Relaxed crystal structures

NaCo4F10 (C2/c), relaxed in r2SCAN+U:
{"group": "C2/c", "cell": {"a": 5.066, "b": 15.533, "c": 9.039, "beta": 91.34}, "sites": [["Na", "4e", 0, 0.3958, 0.25], ["Co", "4a", 0, 0, 0], ["Co", "4e", 0, 0.6057, 0.25], ["Co", "8f", -0.004, 0.1991, -0.0018], ["F", "8f", 0.2988, 0.011, 0.1296], ["F", "8f", 0.3343, 0.1985, 0.1205], ["F", "8f", 0.3625, 0.4052, 0.1095], ["F", "8f", 0.3192, 0.5936, 0.1103], ["F", "8f", 0.3344, 0.7916, 0.1184]]}

NaCo3F8 (P-1), relaxed in r2SCAN+U:
{"group": "P-1", "cell": {"a": 5.697, "b": 4.746, "c": 5.744, "alpha": 88.36, "beta": 112.26, "gamma": 91.01}, "sites": [["Na", "1g", 0, 0.5, 0.5], ["Co", "1a", 0, 0, 0], ["Co", "1f", 0.5, 0, 0.5], ["Co", "1e", 0.5, 0.5, 0], ["F", "2i", 0.1621, 0.2795, 0.8797], ["F", "2i", 0.6227, 0.3024, 0.3308], ["F", "2i", 0.6728, 0.2077, 0.8576], ["F", "2i", 0.1423, 0.1586, 0.3325]]}

Na3Co5F16 (P-1), relaxed in r2SCAN+U:
{"group": "P-1", "cell": {"a": 5.784, "b": 7.423, "c": 7.581, "alpha": 80.11, "beta": 71.03, "gamma": 73.06}, "sites": [["Na", "1b", 0, 0, 0.5], ["Na", "2i", 0.5007, 0.7575, 0.2558], ["Co", "1a", 0, 0, 0], ["Co", "2i", 0.5028, 0.2523, 0.2383], ["Co", "1g", 0, 0.5, 0.5], ["Co", "1c", 0, 0.5, 0], ["F", "2i", 0.1274, 0.2348, 0.938], ["F", "2i", 0.6495, 0.4579, 0.1707], ["F", "2i", 0.1332, 0.7014, 0.4376], ["F", "2i", 0.6534, 0.9385, 0.6939], ["F", "2i", 0.1551, 0.4338, 0.2269], ["F", "2i", 0.6598, 0.6646, 0.5019], ["F", "2i", 0.1851, 0.9166, 0.7307], ["F", "2i", 0.6551, 0.1758, 0.9865]]}

Na5Co7F24 (P-1), relaxed in r2SCAN+U:
{"group": "P-1", "cell": {"a": 7.924, "b": 7.453, "c": 7.638, "alpha": 80.63, "beta": 85.67, "gamma": 87.22}, "sites": [["Na", "1b", 0, 0, 0.5], ["Na", "2i", 0.6665, 0.6745, 0.1726], ["Na", "2i", 0.3311, 0.8369, 0.3341], ["Co", "1a", 0, 0, 0], ["Co", "2i", 0.6708, 0.1699, 0.1644], ["Co", "2i", 0.3358, 0.337, 0.3236], ["Co", "1g", 0, 0.5, 0.5], ["Co", "1c", 0, 0.5, 0], ["F", "2i", 0.084, 0.2565, 0.9558], ["F", "2i", 0.7691, 0.3995, 0.1154], ["F", "2i", 0.416, 0.5639, 0.2774], ["F", "2i", 0.0864, 0.7235, 0.4523], ["F", "2i", 0.7571, 0.8837, 0.6299], ["F", "2i", 0.4255, 0.0505, 0.7783], ["F", "2i", 0.0984, 0.4479, 0.2561], ["F", "2i", 0.7718, 0.6072, 0.4449], ["F", "2i", 0.4386, 0.7638, 0.6055], ["F", "2i", 0.1138, 0.9412, 0.7615], ["F", "2i", 0.7644, 0.1117, 0.938], ["F", "2i", 0.4463, 0.2841, 0.0949]]}

Na5Co7F24 (P-1), relaxed in r2SCAN+U:
{"group": "P-1", "cell": {"a": 5.691, "b": 14.661, "c": 5.629, "alpha": 89.97, "beta": 109.84, "gamma": 90.28}, "sites": [["Na", "2i", 0.4994, 0.1627, -0.0013], ["Na", "2i", 0.4944, 0.3358, 0.497], ["Na", "1e", 0.5, 0.5, 0], ["Co", "1a", 0, 0, 0], ["Co", "1f", 0.5, 0, 0.5], ["Co", "2i", 0.004, 0.1643, 0.5077], ["Co", "2i", -0.006, 0.3296, -0.0023], ["Co", "1g", 0, 0.5, 0.5], ["F", "2i", 0.1166, 0.097, 0.8209], ["F", "2i", 0.1106, 0.4251, 0.8119], ["F", "2i", 0.1195, 0.7668, 0.815], ["F", "2i", 0.1493, 0.0706, 0.3489], ["F", "2i", 0.1076, 0.4045, 0.3107], ["F", "2i", 0.1315, 0.7425, 0.3203], ["F", "2i", 0.6926, 0.1044, 0.3952], ["F", "2i", 0.6856, 0.453, 0.3983], ["F", "2i", 0.6963, 0.7777, 0.3925], ["F", "2i", 0.6469, 0.0464, 0.8483], ["F", "2i", 0.6856, 0.3806, 0.9009], ["F", "2i", 0.6958, 0.7193, 0.8982]]}

Na5Co7F24 (P-1), relaxed in r2SCAN+U:
{"group": "P-1", "cell": {"a": 7.625, "b": 7.677, "c": 7.723, "alpha": 90.51, "beta": 90.85, "gamma": 89.54}, "sites": [["Na", "1a", 0, 0, 0], ["Na", "2i", 0.2663, 0.2411, 0.2274], ["Na", "2i", 0.7706, 0.2434, 0.7152], ["Co", "1b", 0, 0, 0.5], ["Co", "1c", 0, 0.5, 0], ["Co", "1d", 0.5, 0, 0], ["Co", "1e", 0.5, 0.5, 0], ["Co", "1f", 0.5, 0, 0.5], ["Co", "1g", 0, 0.5, 0.5], ["Co", "1h", 0.5, 0.5, 0.5], ["F", "2i", 0.0321, 0.2491, 0.5546], ["F", "2i", 0.9389, 0.2765, 0.9618], ["F", "2i", 0.5399, 0.2588, 0.0467], ["F", "2i", 0.4433, 0.2576, 0.4656], ["F", "2i", 0.2747, 0.0596, 0.9637], ["F", "2i", 0.7523, 0.057, 0.4626], ["F", "2i", 0.2585, 0.443, 0.9711], ["F", "2i", 0.7357, 0.4511, 0.4734], ["F", "2i", 0.0627, 0.037, 0.274], ["F", "2i", 0.562, 0.0317, 0.7564], ["F", "2i", 0.055, 0.4558, 0.2461], ["F", "2i", 0.5481, 0.462, 0.7534]]}
